Relaxed point defects in SrSeCaTe (Pmmn)

Each is one defect in a periodic cell, named by the atoms that it adds and removes. Nearby atoms may have rearranged, and its site needn't be the most stable one. Unless it was free, the lattice is the bulk crystal's, which may come from another functional.

One Se vacancy (Ca12Se11Sr12Te12, charge +2), loosely relaxed in r2SCAN+rVV10:
47
Lattice="0 6.2929 -8.9144 0 -6.2929 -8.9144 -13.3241 0 0" pbc="T T T"
Ca -5.553 -1.575 -14.678
Ca -9.971 -1.574 -14.599
Ca -1.135 -1.575 -14.599
Te -10.023 1.62 -14.44
Te -5.555 1.582 -14.434
Te -1.083 1.619 -14.44
Te -7.714 -1.575 -12.408
Te -3.39 -1.575 -12.406
Te -12.216 -1.576 -12.29
Ca -12.214 1.573 -12.146
Ca -7.735 1.571 -12.148
Ca -3.371 1.572 -12.149
Se -10.024 -4.681 -10.075
Se -5.553 -4.707 -10.077
Se -1.082 -4.681 -10.074
Sr -9.829 -1.574 -10.101
Sr -1.277 -1.574 -10.102
Se -10.024 1.532 -10.074
Se -1.081 1.531 -10.074
Se -5.553 1.557 -10.077
Sr -9.983 4.718 -9.974
Sr -1.125 4.718 -9.975
Sr -5.553 -1.575 -9.926
Sr -5.551 4.717 -9.831
Sr -12.215 -4.901 -7.905
Sr -7.78 -4.722 -7.896
Sr -3.328 -4.723 -7.896
Sr -7.779 1.573 -7.895
Sr -3.328 1.573 -7.896
Sr -12.214 1.753 -7.906
Se -12.216 4.718 -7.756
Se -7.821 -1.574 -7.745
Se -3.284 -1.575 -7.746
Se -7.818 4.718 -7.743
Se -3.287 4.718 -7.742
Ca -5.552 -1.574 -5.704
Ca -9.737 -1.575 -5.475
Ca -1.369 -1.575 -5.472
Te -10.023 1.523 -5.526
Te -1.081 1.524 -5.527
Te -5.554 1.561 -5.52
Te -12.213 -1.575 -3.493
Te -7.673 -1.576 -3.321
Te -3.435 -1.576 -3.321
Ca -12.214 1.569 -3.232
Ca -7.735 1.571 -3.234
Ca -3.37 1.569 -3.234

One Se vacancy (Ca12Se11Sr12Te12, charge +1, atomic moments summing to 0.2 μB), relaxed in r2SCAN+rVV10:
47
Lattice="0 6.2929 -8.9144 0 -6.2929 -8.9144 -13.3241 0 0" pbc="T T T"
Ca -9.98 -1.574 -14.602
Ca -5.553 -1.574 -14.623
Ca -1.125 -1.574 -14.602
Te -10.009 1.598 -14.43
Te -5.554 1.578 -14.425
Te -1.096 1.598 -14.43
Te -7.765 -1.574 -12.354
Te -3.339 -1.576 -12.354
Te -12.215 -1.574 -12.323
Ca -12.215 1.571 -12.147
Ca -7.755 1.567 -12.145
Ca -3.351 1.566 -12.145
Se -10.008 -4.708 -10.084
Se -5.553 -4.717 -10.082
Se -1.098 -4.708 -10.084
Se -10.008 1.557 -10.084
Se -5.553 1.567 -10.082
Se -1.097 1.557 -10.084
Sr -9.948 -1.576 -9.988
Sr -1.158 -1.576 -9.988
Sr -9.992 4.718 -9.961
Sr -1.114 4.718 -9.961
Sr -5.553 -1.575 -9.939
Sr -5.552 4.718 -9.886
Sr -12.215 -4.796 -7.903
Sr -7.779 -4.723 -7.896
Sr -3.327 -4.723 -7.897
Sr -12.215 1.646 -7.902
Sr -7.779 1.574 -7.896
Sr -3.328 1.574 -7.896
Se -12.215 4.718 -7.76
Se -7.791 -1.574 -7.749
Se -3.315 -1.575 -7.749
Se -7.792 4.718 -7.744
Se -3.314 4.718 -7.744
Ca -5.553 -1.574 -5.704
Ca -9.85 -1.575 -5.588
Ca -1.255 -1.574 -5.587
Te -10.008 1.545 -5.516
Te -1.097 1.546 -5.516
Te -5.554 1.567 -5.509
Te -12.214 -1.576 -3.474
Te -7.724 -1.576 -3.377
Te -3.382 -1.577 -3.377
Ca -12.215 1.572 -3.233
Ca -7.755 1.576 -3.23
Ca -3.351 1.575 -3.23

One Te vacancy (Ca12Se12Sr12Te11, charge +2), loosely relaxed in r2SCAN+rVV10:
47
Lattice="0 6.2929 -8.9144 0 -6.2929 -8.9144 -13.3241 0 0" pbc="T T T"
Ca -9.977 -1.572 -14.598
Ca -5.551 -1.572 -14.565
Ca -1.124 -1.571 -14.601
Te -10.03 1.638 -14.379
Te -5.551 1.588 -14.41
Te -1.073 1.638 -14.38
Te -12.214 -1.571 -12.348
Te -7.805 -1.573 -12.341
Te -3.294 -1.572 -12.342
Ca -12.214 1.426 -12.13
Ca -7.761 1.571 -12.143
Ca -3.342 1.572 -12.143
Se -10.033 -4.769 -10.11
Se -1.069 -4.768 -10.112
Se -5.552 -4.733 -10.086
Se -10.033 1.623 -10.11
Se -5.552 1.588 -10.086
Se -1.069 1.623 -10.112
Sr -9.988 -1.573 -9.954
Sr -5.551 -1.573 -10.007
Sr -1.114 -1.572 -9.951
Sr -5.552 4.721 -9.968
Sr -9.894 4.72 -9.822
Sr -1.207 4.72 -9.819
Sr -12.214 -4.718 -7.887
Sr -7.75 -4.718 -7.887
Sr -3.352 -4.718 -7.888
Sr -12.214 1.575 -7.886
Sr -7.75 1.574 -7.885
Sr -3.352 1.574 -7.887
Se -7.74 -1.572 -7.809
Se -3.363 -1.572 -7.809
Se -12.211 4.721 -7.782
Se -12.212 -1.572 -7.706
Se -7.759 4.721 -7.714
Se -3.345 4.721 -7.715
Ca -9.831 -1.571 -5.862
Ca -1.27 -1.571 -5.865
Ca -5.551 -1.571 -5.683
Te -10.03 1.512 -5.465
Te -1.074 1.513 -5.464
Te -5.552 1.562 -5.495
Te -7.857 -1.573 -3.419
Te -3.244 -1.573 -3.418
Ca -7.761 1.575 -3.228
Ca -3.342 1.575 -3.228
Ca -12.213 1.724 -3.216

One Te vacancy (Ca12Se12Sr12Te11, charge +1, atomic moments summing to 0.2 μB), relaxed in r2SCAN+rVV10:
47
Lattice="0 6.2929 -8.9144 0 -6.2929 -8.9144 -13.3241 0 0" pbc="T T T"
Ca -9.987 -1.572 -14.606
Ca -5.551 -1.571 -14.607
Ca -1.115 -1.572 -14.606
Te -10.016 1.613 -14.387
Te -5.551 1.58 -14.417
Te -1.087 1.613 -14.385
Te -12.213 -1.572 -12.332
Te -7.783 -1.572 -12.343
Te -3.32 -1.573 -12.342
Ca -12.213 1.531 -12.131
Ca -7.765 1.571 -12.141
Ca -3.338 1.571 -12.14
Se -10.014 -4.738 -10.097
Se -5.552 -4.724 -10.081
Se -1.089 -4.738 -10.097
Se -10.015 1.593 -10.097
Se -5.552 1.579 -10.081
Se -1.087 1.594 -10.098
Sr -5.551 -1.572 -9.966
Sr -5.551 4.72 -9.958
Sr -9.991 -1.572 -9.946
Sr -1.112 -1.572 -9.946
Sr -10.01 4.721 -9.946
Sr -1.092 4.721 -9.945
Sr -12.214 -4.719 -7.885
Sr -7.77 -4.723 -7.889
Sr -3.332 -4.723 -7.889
Sr -12.213 1.574 -7.884
Sr -7.771 1.58 -7.889
Sr -3.332 1.58 -7.889
Se -7.77 -1.572 -7.766
Se -3.333 -1.572 -7.767
Se -12.213 4.721 -7.754
Se -7.797 4.721 -7.761
Se -3.306 4.721 -7.761
Se -12.213 -1.572 -7.713
Ca -9.922 -1.572 -5.765
Ca -1.181 -1.572 -5.765
Ca -5.551 -1.571 -5.687
Te -10.014 1.536 -5.47
Te -1.087 1.536 -5.47
Te -5.551 1.57 -5.502
Te -7.815 -1.573 -3.423
Te -3.287 -1.573 -3.421
Ca -12.213 1.617 -3.216
Ca -7.764 1.577 -3.225
Ca -3.338 1.577 -3.225

One Sr vacancy (Ca12Se12Sr11Te12, charge -2), relaxed in r2SCAN+rVV10:
47
Lattice="0 6.2929 -8.9144 0 -6.2929 -8.9144 -13.3241 0 0" pbc="T T T"
Ca -5.551 -1.56 -14.592
Ca -10.047 -1.53 -14.632
Ca -1.054 -1.532 -14.631
Te -10.023 1.578 -14.423
Te -5.551 1.576 -14.439
Te -1.076 1.576 -14.423
Te -12.213 -1.578 -12.315
Te -7.777 -1.567 -12.33
Te -3.323 -1.568 -12.33
Ca -12.212 1.574 -12.179
Ca -7.821 1.575 -12.177
Ca -3.28 1.575 -12.176
Se -9.897 -4.717 -10.168
Se -1.203 -4.718 -10.168
Se -5.551 -4.718 -10.063
Se -9.983 1.575 -10.091
Se -5.551 1.575 -10.086
Se -1.118 1.574 -10.092
Sr -5.55 -1.578 -9.95
Sr -5.551 4.728 -9.951
Sr -10.039 -1.644 -9.892
Sr -1.061 -1.645 -9.892
Sr -10.039 4.795 -9.892
Sr -1.061 4.794 -9.892
Sr -7.851 -4.717 -7.889
Sr -3.249 -4.718 -7.889
Sr -12.212 1.576 -7.886
Sr -7.8 1.576 -7.902
Sr -3.301 1.575 -7.902
Se -7.762 -1.566 -7.746
Se -3.338 -1.567 -7.746
Se -12.212 -1.479 -7.734
Se -12.212 4.631 -7.734
Se -7.762 4.717 -7.746
Se -3.339 4.716 -7.746
Ca -10.047 -1.607 -5.717
Ca -5.55 -1.581 -5.678
Ca -1.054 -1.609 -5.717
Te -9.988 1.577 -5.487
Te -5.552 1.576 -5.525
Te -1.112 1.576 -5.486
Te -12.212 -1.566 -3.402
Te -7.777 -1.575 -3.416
Te -3.324 -1.575 -3.415
Ca -7.774 1.575 -3.228
Ca -3.327 1.575 -3.228
Ca -12.212 1.575 -3.133

One Sr vacancy (Ca12Se12Sr11Te12, charge -1, atomic moments summing to 0.6 μB), relaxed in r2SCAN+rVV10:
47
Lattice="0 6.2929 -8.9144 0 -6.2929 -8.9144 -13.3241 0 0" pbc="T T T"
Ca -5.55 -1.562 -14.602
Ca -10.035 -1.544 -14.637
Ca -1.066 -1.545 -14.637
Te -10.062 1.58 -14.421
Te -5.551 1.576 -14.436
Te -1.038 1.58 -14.422
Te -12.212 -1.58 -12.333
Te -7.788 -1.562 -12.339
Te -3.313 -1.561 -12.339
Ca -7.807 1.573 -12.162
Ca -3.294 1.573 -12.162
Ca -12.212 1.569 -12.133
Se -9.901 -4.721 -10.172
Se -1.2 -4.721 -10.172
Se -5.551 -4.719 -10.07
Se -9.985 1.571 -10.093
Se -5.551 1.574 -10.087
Se -1.115 1.571 -10.093
Sr -10.037 -1.647 -9.891
Sr -5.55 -1.58 -9.949
Sr -1.063 -1.647 -9.891
Sr -5.551 4.728 -9.95
Sr -10.035 4.792 -9.894
Sr -1.065 4.792 -9.894
Sr -7.842 -4.716 -7.9
Sr -3.259 -4.717 -7.9
Sr -12.212 1.581 -7.892
Sr -7.795 1.577 -7.9
Sr -3.306 1.576 -7.899
Se -7.771 -1.566 -7.744
Se -3.329 -1.566 -7.745
Se -12.212 -1.474 -7.721
Se -12.212 4.639 -7.723
Se -7.771 4.721 -7.745
Se -3.33 4.721 -7.746
Ca -10.034 -1.589 -5.721
Ca -5.55 -1.579 -5.688
Ca -1.067 -1.589 -5.721
Te -10 1.58 -5.475
Te -5.552 1.576 -5.522
Te -1.1 1.58 -5.475
Te -12.212 -1.574 -3.42
Te -7.787 -1.584 -3.427
Te -3.314 -1.584 -3.426
Ca -7.765 1.574 -3.226
Ca -3.336 1.573 -3.226
Ca -12.212 1.571 -3.116

One Ca vacancy (Ca11Se12Sr12Te12, charge -2), relaxed in r2SCAN+rVV10:
47
Lattice="0 6.2929 -8.9144 0 -6.2929 -8.9144 -13.3241 0 0" pbc="T T T"
Ca -5.552 -1.562 -14.618
Ca -10.036 -1.538 -14.581
Ca -1.068 -1.537 -14.58
Te -9.996 1.572 -14.431
Te -5.554 1.571 -14.385
Te -1.109 1.572 -14.431
Te -12.215 -1.6 -12.335
Te -7.763 -1.585 -12.343
Te -3.342 -1.585 -12.342
Ca -7.853 1.571 -12.135
Ca -3.254 1.572 -12.135
Se -9.976 -4.721 -10.07
Se -5.553 -4.721 -10.092
Se -1.13 -4.721 -10.07
Se -5.553 1.572 -10.098
Sr -10.02 -1.518 -9.982
Sr -1.084 -1.517 -9.981
Se -9.859 1.572 -9.986
Se -1.247 1.572 -9.986
Sr -10.021 4.661 -9.982
Sr -1.084 4.662 -9.981
Sr -5.553 -1.567 -9.942
Sr -5.553 4.71 -9.943
Sr -12.215 1.572 -7.999
Sr -12.215 -4.72 -7.861
Sr -7.787 -4.721 -7.873
Sr -3.32 -4.72 -7.873
Sr -7.744 1.571 -7.862
Sr -3.362 1.572 -7.862
Se -12.215 -1.569 -7.766
Se -3.349 -1.578 -7.751
Se -12.214 4.713 -7.767
Se -7.757 4.722 -7.751
Se -3.349 4.722 -7.751
Se -7.757 -1.578 -7.75
Ca -10.037 -1.611 -5.665
Ca -5.552 -1.586 -5.703
Ca -1.068 -1.611 -5.665
Te -9.996 1.572 -5.527
Te -1.109 1.572 -5.527
Te -5.553 1.573 -5.444
Te -12.215 -1.551 -3.421
Te -7.764 -1.565 -3.427
Te -3.341 -1.565 -3.426
Ca -12.215 1.571 -3.243
Ca -7.816 1.571 -3.217
Ca -3.29 1.571 -3.217

One Ca vacancy (Ca11Se12Sr12Te12, charge -1, atomic moments summing to 0.6 μB), relaxed in r2SCAN+rVV10:
47
Lattice="0 6.2929 -8.9144 0 -6.2929 -8.9144 -13.3241 0 0" pbc="T T T"
Ca -5.553 -1.563 -14.613
Ca -9.999 -1.536 -14.619
Ca -1.105 -1.536 -14.618
Te -10.028 1.576 -14.382
Te -5.553 1.571 -14.383
Te -1.078 1.576 -14.382
Te -12.214 -1.583 -12.377
Te -7.772 -1.586 -12.35
Te -3.334 -1.585 -12.349
Ca -7.831 1.571 -12.121
Ca -3.274 1.572 -12.12
Se -9.995 -4.724 -10.081
Se -5.553 -4.721 -10.075
Se -1.11 -4.724 -10.08
Se -5.553 1.572 -10.084
Sr -10.003 -1.515 -9.973
Sr -1.102 -1.515 -9.974
Se -9.872 1.569 -9.996
Se -1.233 1.569 -9.995
Sr -10.003 4.656 -9.973
Sr -1.103 4.656 -9.973
Sr -5.552 -1.567 -9.949
Sr -5.552 4.711 -9.95
Sr -12.215 1.572 -8.005
Sr -12.214 -4.719 -7.859
Sr -7.79 -4.72 -7.859
Sr -3.316 -4.719 -7.859
Sr -7.747 1.572 -7.86
Sr -3.359 1.572 -7.86
Se -12.215 -1.567 -7.767
Se -7.765 -1.579 -7.752
Se -3.34 -1.579 -7.751
Se -12.215 4.715 -7.766
Se -7.764 4.724 -7.751
Se -3.341 4.724 -7.75
Ca -9.999 -1.606 -5.705
Ca -5.552 -1.586 -5.699
Ca -1.106 -1.606 -5.705
Te -10.024 1.575 -5.494
Te -1.084 1.575 -5.494
Te -5.553 1.572 -5.45
Te -12.214 -1.579 -3.463
Te -7.772 -1.565 -3.435
Te -3.334 -1.564 -3.435
Ca -12.215 1.566 -3.225
Ca -7.797 1.571 -3.208
Ca -3.31 1.571 -3.207

One interstitial Se atom (Ca12Se13Sr12Te12, charge -2), relaxed in r2SCAN+rVV10:
49
Lattice="0 6.2929 -8.9144 0 -6.2929 -8.9144 -13.3241 0 0" pbc="T T T"
Se -1.043 -0.072 -16.704
Ca -9.894 -1.614 -14.575
Ca -5.59 -1.603 -14.588
Ca -1.077 -1.554 -14.501
Te -9.953 1.57 -14.372
Te -5.541 1.575 -14.383
Te -1.094 1.862 -14.038
Te -7.741 -1.609 -12.273
Te -12.128 -1.499 -12.312
Te -3.367 -1.493 -12.321
Ca -7.745 1.538 -12.126
Ca -12.165 1.629 -12.066
Ca -3.349 1.632 -12.065
Se -1.099 -4.423 -10.409
Se -9.94 -4.706 -10.058
Se -5.553 -4.706 -10.056
Se -9.915 1.531 -10.079
Se -5.586 1.535 -10.069
Sr -1.09 -1.517 -9.953
Se -1.091 1.547 -9.99
Sr -1.104 4.608 -10.041
Sr -9.965 -1.583 -9.915
Sr -5.523 -1.587 -9.908
Sr -9.911 4.71 -9.94
Sr -5.595 4.714 -9.943
Sr -7.747 -4.725 -7.856
Sr -3.292 -4.709 -7.852
Sr -12.143 1.53 -7.853
Sr -3.354 1.536 -7.853
Sr -7.76 1.599 -7.858
Sr -12.165 -4.675 -7.85
Se -12.173 -1.569 -7.724
Se -7.75 -1.571 -7.726
Se -3.32 -1.573 -7.724
Se -11.742 4.417 -7.714
Se -3.72 4.449 -7.735
Se -7.745 4.745 -7.726
Ca -9.968 -1.589 -5.67
Ca -5.53 -1.586 -5.679
Ca -1.09 -1.489 -5.623
Te -5.582 1.532 -5.451
Te -1.089 1.609 -5.528
Te -9.918 1.517 -5.435
Te -7.751 -1.614 -3.438
Te -12.121 -1.491 -3.387
Te -3.39 -1.482 -3.394
Ca -7.744 1.539 -3.176
Ca -12.197 1.647 -3.24
Ca -3.311 1.654 -3.245

One interstitial Te atom (Ca12Se12Sr12Te13, charge -2), relaxed in r2SCAN+rVV10:
49
Lattice="0 6.2929 -8.9144 0 -6.2929 -8.9144 -13.3241 0 0" pbc="T T T"
Te -9.986 -0.273 -16.766
Ca -5.434 -1.601 -14.589
Ca -1.23 -1.599 -14.59
Te -5.519 1.582 -14.401
Te -1.142 1.584 -14.401
Ca -9.997 -1.626 -14.298
Te -9.994 1.865 -14.058
Te -3.331 -1.601 -12.27
Te -12.321 -1.499 -12.305
Te -7.67 -1.5 -12.305
Ca -3.331 1.547 -12.144
Ca -12.28 1.614 -12.107
Ca -7.707 1.614 -12.106
Se -9.997 -4.405 -10.435
Sr -9.994 4.484 -10.331
Se -5.517 -4.692 -10.088
Se -1.148 -4.693 -10.089
Se -5.49 1.537 -10.106
Se -1.174 1.538 -10.104
Sr -9.996 -1.522 -9.957
Se -9.996 1.511 -10.024
Sr -5.463 4.727 -9.984
Sr -1.201 4.725 -9.982
Sr -5.541 -1.568 -9.917
Sr -1.124 -1.568 -9.915
Sr -12.272 -4.659 -7.882
Sr -7.711 -4.654 -7.877
Sr -3.332 -4.722 -7.887
Sr -12.268 1.557 -7.874
Sr -7.722 1.556 -7.874
Sr -3.334 1.649 -7.878
Se -3.334 -1.552 -7.754
Se -3.332 4.779 -7.757
Se -12.236 -1.555 -7.743
Se -7.753 -1.555 -7.744
Se -12.791 4.403 -7.738
Se -7.192 4.4 -7.738
Ca -5.519 -1.573 -5.716
Ca -1.145 -1.572 -5.719
Ca -9.996 -1.494 -5.671
Te -5.495 1.529 -5.46
Te -1.172 1.531 -5.462
Te -9.994 1.586 -5.536
Te -3.33 -1.61 -3.471
Te -12.345 -1.487 -3.471
Te -7.646 -1.487 -3.47
Ca -12.23 1.646 -3.257
Ca -7.761 1.645 -3.254
Ca -3.333 1.549 -3.211

One interstitial Te atom (Ca12Se12Sr12Te13, charge -1, atomic moments summing to 0.6 μB), relaxed in r2SCAN+rVV10:
49
Lattice="0 6.2929 -8.9144 0 -6.2929 -8.9144 -13.3241 0 0" pbc="T T T"
Ca -1.286 -1.547 -14.558
Ca -5.339 -1.542 -14.527
Te -5.548 1.614 -14.422
Te -1.121 1.605 -14.434
Te -10.001 1.691 -14.249
Ca -10.032 -1.561 -13.846
Te -12.415 -1.532 -12.172
Te -7.604 -1.532 -12.199
Te -3.32 -1.547 -12.203
Ca -3.331 1.592 -12.155
Ca -12.299 1.604 -12.134
Ca -7.706 1.603 -12.133
Sr -10.037 4.7 -10.613
Se -10 -4.628 -10.218
Se -10.002 1.586 -10.159
Se -5.538 -4.68 -10.087
Se -1.13 -4.689 -10.078
Se -5.534 1.597 -10.093
Se -1.14 1.591 -10.085
Sr -1.266 4.747 -10.071
Sr -5.37 4.753 -10.102
Sr -9.998 -1.541 -9.884
Sr -1.143 -1.552 -9.82
Sr -5.536 -1.542 -9.837
Sr -12.12 -4.913 -7.877
Sr -7.854 -4.903 -7.877
Sr -3.338 -4.739 -7.893
Sr -3.342 1.659 -7.892
Sr -12.166 1.768 -7.884
Sr -7.836 1.816 -7.881
Se -12.876 4.703 -7.784
Se -7.004 4.725 -7.78
Se -3.317 4.751 -7.772
Se -12.204 -1.541 -7.746
Se -7.792 -1.533 -7.745
Se -3.343 -1.542 -7.737
Te -9.91 4.951 -7.709
Ca -5.536 -1.538 -5.785
Ca -1.142 -1.546 -5.797
Ca -10 -1.527 -5.74
Te -5.545 1.597 -5.503
Te -1.128 1.595 -5.511
Te -10.005 1.584 -5.409
Te -12.406 -1.53 -3.579
Te -7.612 -1.529 -3.559
Te -3.323 -1.55 -3.582
Ca -12.289 1.613 -3.221
Ca -7.715 1.616 -3.223
Ca -3.332 1.605 -3.238

One interstitial Sr atom (Ca12Se12Sr13Te12, charge +2), relaxed in r2SCAN+rVV10:
49
Lattice="0 6.2929 -8.9144 0 -6.2929 -8.9144 -13.3241 0 0" pbc="T T T"
Ca -9.459 -1.766 -14.615
Ca -5.584 -1.552 -14.633
Sr -12.256 -0.278 -14.626
Ca -1.731 -1.754 -14.541
Te -9.938 1.592 -14.435
Te -5.574 1.569 -14.438
Te -1.222 1.602 -14.443
Te -7.701 -1.558 -12.254
Te -3.492 -1.555 -12.217
Te -12.258 -1.662 -12.067
Ca -7.729 1.587 -12.126
Ca -3.419 1.595 -12.119
Ca -12.238 1.725 -11.883
Se -9.961 -4.682 -10.161
Se -1.182 -4.687 -10.15
Se -5.576 -4.726 -10.116
Se -9.972 1.603 -10.081
Se -5.576 1.568 -10.088
Se -1.174 1.609 -10.068
Sr -5.565 4.716 -10.05
Sr -9.92 4.757 -10.059
Sr -1.194 4.76 -10.022
Sr -9.926 -1.511 -9.896
Sr -1.238 -1.512 -9.876
Sr -5.598 -1.584 -9.826
Sr -12.231 -4.453 -8.222
Se -12.185 4.66 -8.102
Sr -3.399 -4.709 -7.951
Sr -7.752 -4.713 -7.948
Sr -12.231 1.599 -7.892
Sr -7.761 1.55 -7.913
Sr -3.39 1.56 -7.911
Se -7.692 4.718 -7.846
Se -3.439 4.723 -7.829
Se -7.804 -1.581 -7.701
Se -3.365 -1.573 -7.702
Se -12.238 -1.5 -7.75
Ca -5.568 -1.57 -5.692
Ca -10.014 -1.537 -5.704
Ca -1.14 -1.526 -5.702
Te -10.009 1.577 -5.516
Te -5.571 1.601 -5.522
Te -1.135 1.595 -5.52
Te -12.236 -1.555 -3.466
Te -7.778 -1.577 -3.496
Te -3.348 -1.572 -3.478
Ca -12.236 1.536 -3.285
Ca -7.746 1.566 -3.25
Ca -3.397 1.563 -3.241

One interstitial Ca atom (Ca13Se12Sr12Te12, charge +2), relaxed in r2SCAN+rVV10:
49
Lattice="0 6.2929 -8.9144 0 -6.2929 -8.9144 -13.3241 0 0" pbc="T T T"
Ca -9.568 -1.774 -14.608
Ca -1.599 -1.772 -14.582
Ca -5.578 -1.561 -14.631
Ca -12.24 -0.103 -14.591
Te -9.95 1.591 -14.435
Te -5.573 1.569 -14.441
Te -1.203 1.586 -14.442
Te -7.715 -1.562 -12.276
Te -3.451 -1.561 -12.263
Te -12.242 -1.632 -12.225
Ca -7.731 1.585 -12.126
Ca -3.414 1.587 -12.124
Ca -12.238 1.74 -11.875
Se -9.977 -4.678 -10.166
Se -1.171 -4.68 -10.161
Se -5.576 -4.731 -10.117
Se -9.99 1.612 -10.064
Se -5.574 1.561 -10.092
Se -1.159 1.613 -10.06
Sr -5.571 4.71 -10.031
Sr -9.957 4.764 -10.005
Sr -1.181 4.764 -9.992
Sr -5.583 -1.59 -9.864
Sr -9.944 -1.512 -9.929
Sr -1.212 -1.513 -9.919
Sr -12.234 -4.453 -8.226
Sr -3.397 -4.713 -7.952
Sr -7.754 -4.714 -7.949
Sr -7.758 1.546 -7.91
Sr -12.235 1.595 -7.871
Sr -3.391 1.551 -7.907
Se -12.216 4.716 -7.892
Se -12.237 -1.5 -7.771
Se -7.724 4.715 -7.821
Se -3.421 4.717 -7.817
Se -7.807 -1.586 -7.728
Se -3.353 -1.583 -7.726
Ca -5.575 -1.574 -5.692
Ca -1.146 -1.551 -5.709
Ca -10.006 -1.55 -5.708
Te -10 1.545 -5.514
Te -1.146 1.546 -5.516
Te -5.573 1.588 -5.519
Te -7.799 -1.584 -3.47
Te -3.342 -1.584 -3.465
Te -12.237 -1.552 -3.447
Ca -12.238 1.535 -3.293
Ca -7.748 1.559 -3.252
Ca -3.397 1.556 -3.249

Se in place of one Sr atom (Ca12Se13Sr11Te12, charge +2), loosely relaxed in r2SCAN+rVV10:
48
Lattice="0 6.2929 -8.9144 0 -6.2929 -8.9144 -13.3241 0 0" pbc="T T T"
Te -10.24 1.57 -14.699
Te -0.867 1.57 -14.699
Ca -9.968 -1.606 -14.602
Ca -5.554 -1.574 -14.632
Ca -1.139 -1.606 -14.601
Te -5.555 1.577 -14.404
Te -12.215 -1.55 -12.355
Te -7.79 -1.53 -12.358
Te -3.32 -1.529 -12.358
Ca -12.216 1.572 -12.08
Ca -7.665 1.574 -12.02
Ca -3.44 1.574 -12.021
Se -5.555 -4.72 -10.137
Se -10.008 1.573 -10.082
Se -1.098 1.572 -10.082
Se -10.078 -4.715 -9.995
Se -1.039 -4.715 -10.002
Sr -9.986 -1.615 -9.963
Sr -1.122 -1.616 -9.964
Se -5.554 1.572 -10.024
Sr -9.993 4.768 -9.958
Sr -1.114 4.768 -9.958
Sr -5.553 -1.585 -9.935
Sr -5.553 4.731 -9.933
Sr -3.361 -4.719 -7.951
Sr -7.748 -4.719 -7.95
Sr -12.214 1.639 -7.898
Sr -7.786 1.574 -7.853
Sr -3.32 1.574 -7.854
Se -7.782 -1.578 -7.753
Se -3.325 -1.578 -7.753
Se -7.781 4.725 -7.753
Se -3.326 4.726 -7.753
Se -12.211 -4.684 -7.659
Se -12.217 -1.935 -7.728
Se -12.216 5.012 -7.729
Ca -5.554 -1.568 -5.716
Ca -9.959 -1.547 -5.68
Ca -1.148 -1.547 -5.678
Te -10.047 1.567 -5.508
Te -5.553 1.576 -5.484
Te -1.059 1.567 -5.509
Te -12.214 -1.6 -3.446
Te -7.787 -1.615 -3.438
Te -3.321 -1.616 -3.437
Ca -7.773 1.574 -3.257
Ca -3.331 1.575 -3.254
Ca -12.217 1.571 -3.152

Se in place of one Sr atom (Ca12Se13Sr11Te12, charge -2), loosely relaxed in r2SCAN+rVV10:
48
Lattice="0 6.2929 -8.9144 0 -6.2929 -8.9144 -13.3241 0 0" pbc="T T T"
Ca -5.565 -1.567 -14.593
Ca -1.041 -1.558 -14.611
Ca -10.026 -1.543 -14.613
Te -5.494 1.554 -14.454
Te -9.989 1.564 -14.423
Te -1.107 1.526 -14.254
Te -12.198 -1.58 -12.328
Te -7.782 -1.587 -12.299
Te -3.364 -1.599 -12.337
Ca -7.794 1.544 -12.173
Ca -12.149 1.561 -12.164
Ca -3.335 1.568 -12.128
Se -1.306 -5.036 -10.364
Se -9.776 -4.796 -10.171
Se -9.976 1.529 -10.076
Se -5.544 1.562 -10.056
Se -5.49 -4.723 -10.04
Sr -1.141 -1.461 -9.983
Se -1.104 1.579 -10.047
Sr -5.563 -1.594 -9.92
Sr -1.035 4.622 -9.869
Sr -5.504 4.729 -9.908
Sr -10.01 4.753 -9.878
Sr -10.095 -1.756 -9.849
Se -13.154 -3.723 -8.777
Sr -7.795 -4.747 -7.872
Sr -3.068 -4.678 -7.885
Sr -7.817 1.54 -7.902
Sr -3.296 1.578 -7.857
Sr -12.185 1.6 -7.842
Se -7.757 -1.596 -7.724
Se -3.343 -1.547 -7.735
Se -12.186 4.636 -7.712
Se -7.745 4.687 -7.732
Se -3.31 4.713 -7.711
Se -12.123 -1.41 -7.585
Ca -1.041 -1.666 -5.701
Ca -5.531 -1.613 -5.672
Ca -9.952 -1.621 -5.623
Te -5.583 1.555 -5.554
Te -1.093 1.548 -5.463
Te -9.972 1.564 -5.448
Te -12.179 -1.586 -3.376
Te -7.715 -1.607 -3.374
Te -3.31 -1.587 -3.403
Ca -3.441 1.566 -3.325
Ca -7.72 1.555 -3.222
Ca -12.165 1.581 -3.02

Se in place of one Sr atom (Ca12Se13Sr11Te12, charge -4), relaxed in r2SCAN+rVV10:
48
Lattice="0 6.2929 -8.9144 0 -6.2929 -8.9144 -13.3241 0 0" pbc="T T T"
Ca -5.555 -1.596 -14.551
Ca -10.054 -1.516 -14.581
Ca -1.053 -1.516 -14.582
Te -5.552 1.517 -14.428
Te -10.002 1.6 -14.388
Te -1.106 1.601 -14.391
Te -7.782 -1.584 -12.281
Te -3.324 -1.582 -12.282
Te -12.216 -1.531 -12.327
Ca -7.832 1.536 -12.154
Ca -3.274 1.538 -12.153
Ca -12.216 1.573 -12.158
Se -9.443 -4.93 -10.351
Se -1.663 -4.927 -10.35
Se -5.556 -4.726 -10.062
Se -10.004 1.577 -10.084
Se -5.554 1.555 -10.071
Se -1.102 1.579 -10.085
Sr -5.553 -1.611 -9.925
Sr -5.553 4.727 -9.93
Sr -10.02 4.789 -9.872
Sr -1.088 4.791 -9.871
Sr -10.21 -1.927 -9.741
Sr -0.897 -1.928 -9.74
Se -12.214 -3.967 -8.974
Sr -7.845 -4.756 -7.883
Sr -3.264 -4.756 -7.885
Sr -7.868 1.525 -7.929
Sr -3.239 1.526 -7.931
Sr -12.216 1.741 -7.859
Se -7.772 -1.606 -7.724
Se -3.336 -1.605 -7.722
Se -12.215 4.733 -7.681
Se -7.746 4.674 -7.71
Se -3.362 4.675 -7.709
Se -12.217 -1.089 -7.433
Ca -5.555 -1.653 -5.69
Te -5.553 1.524 -5.687
Ca -10.057 -1.544 -5.645
Ca -1.051 -1.542 -5.643
Te -9.963 1.633 -5.451
Te -1.146 1.635 -5.451
Te -7.728 -1.639 -3.43
Te -3.378 -1.637 -3.431
Ca -7.593 1.553 -3.379
Ca -3.515 1.556 -3.377
Te -12.215 -1.554 -3.33
Ca -12.214 1.594 -2.739
